Relaxed structures: Cu2CrSe4

Sheets with different numbers of (001) layers were taken from layered Cu2CrSe4, stacked as in the bulk. Indices refer to the conventional cell of the ordered crystal (I-42m). Each sheet stands free in vacuum, and its atoms and in-plane lattice relaxed.

A sheet of Cu2CrSe4 (I-42m), 1 layer, relaxed in r2SCAN+rVV10:
7
Lattice="5.3792 0 0 0 5.3792 0 0 0 15.8571" pbc="T T F"
Se 4.118 1.262 6.541
Se 1.262 4.118 6.541
Cr 0 0 7.929
Cu 2.69 0 7.929
Cu 0 2.69 7.929
Se 1.262 1.262 9.316
Se 4.118 4.118 9.316

A sheet of Cu2CrSe4 (I-42m), 1 layer, relaxed in rVV10:
7
Lattice="5.4596 0 0 0 5.4596 0 0 0 15.8571" pbc="T T F"
Se 4.181 1.279 6.506
Se 1.279 4.181 6.506
Cr 0 0 7.929
Cu 2.73 0 7.929
Cu 0 2.73 7.929
Se 1.279 1.279 9.351
Se 4.181 4.181 9.351

A sheet of Cu2CrSe4 (I-42m), 2 layers, relaxed in r2SCAN+rVV10:
14
Lattice="5.3783 0 0 0 5.3783 0 0 0 21.1476" pbc="T T F"
Se 4.114 1.264 6.542
Se 1.264 4.114 6.542
Cr 0 0 7.922
Cu 2.689 0 7.932
Cu 0 2.689 7.932
Se 1.258 1.258 9.324
Se 4.12 4.12 9.324
Se 3.947 1.431 11.824
Se 1.431 3.947 11.824
Cu 2.689 0 13.215
Cu 0 2.689 13.215
Cr 2.689 2.689 13.226
Se 1.425 1.425 14.605
Se 3.954 3.954 14.605

A sheet of Cu2CrSe4 (I-42m), 2 layers, relaxed in rVV10:
14
Lattice="5.459 0 0 0 5.459 0 0 0 21.1476" pbc="T T F"
Se 4.177 1.283 6.498
Se 1.283 4.177 6.498
Cr 0 0 7.911
Cu 2.73 0 7.921
Cu 0 2.73 7.921
Se 1.274 1.274 9.351
Se 4.185 4.185 9.351
Se 4.004 1.455 11.797
Se 1.455 4.004 11.797
Cu 2.73 0 13.226
Cu 0 2.73 13.226
Cr 2.73 2.73 13.237
Se 1.447 1.447 14.65
Se 4.012 4.012 14.65

A sheet of Cu2CrSe4 (I-42m), 3 layers, relaxed in r2SCAN+rVV10:
21
Lattice="5.3774 0 0 0 5.3774 0 0 0 26.438" pbc="T T F"
Se 4.113 1.265 6.537
Se 1.265 4.113 6.537
Cr 0 0 7.916
Cu 2.689 0 7.927
Cu 0 2.689 7.927
Se 1.258 1.258 9.318
Se 4.12 4.12 9.318
Se 3.95 1.428 11.826
Se 1.428 3.95 11.826
Cu 2.689 0 13.219
Cu 0 2.689 13.219
Cr 2.689 2.689 13.219
Se 1.428 1.428 14.612
Se 3.95 3.95 14.612
Se 4.12 1.258 17.12
Se 1.258 4.12 17.12
Cr 0 0 18.522
Cu 2.689 0 18.511
Cu 0 2.689 18.511
Se 1.265 1.265 19.901
Se 4.113 4.113 19.901

A sheet of Cu2CrSe4 (I-42m), 3 layers, relaxed in rVV10:
21
Lattice="5.4599 0 0 0 5.4599 0 0 0 26.438" pbc="T T F"
Se 4.177 1.283 6.497
Se 1.283 4.177 6.497
Cr 0 0 7.909
Cu 2.73 0 7.921
Cu 0 2.73 7.921
Se 1.273 1.273 9.35
Se 4.186 4.186 9.35
Se 4.008 1.452 11.79
Se 1.452 4.008 11.79
Cu 2.73 0 13.219
Cu 0 2.73 13.219
Cr 2.73 2.73 13.219
Se 1.452 1.452 14.648
Se 4.008 4.008 14.648
Se 4.186 1.273 17.088
Se 1.273 4.186 17.088
Cr 0 0 18.529
Cu 2.73 0 18.517
Cu 0 2.73 18.517
Se 1.283 1.283 19.941
Se 4.177 4.177 19.941
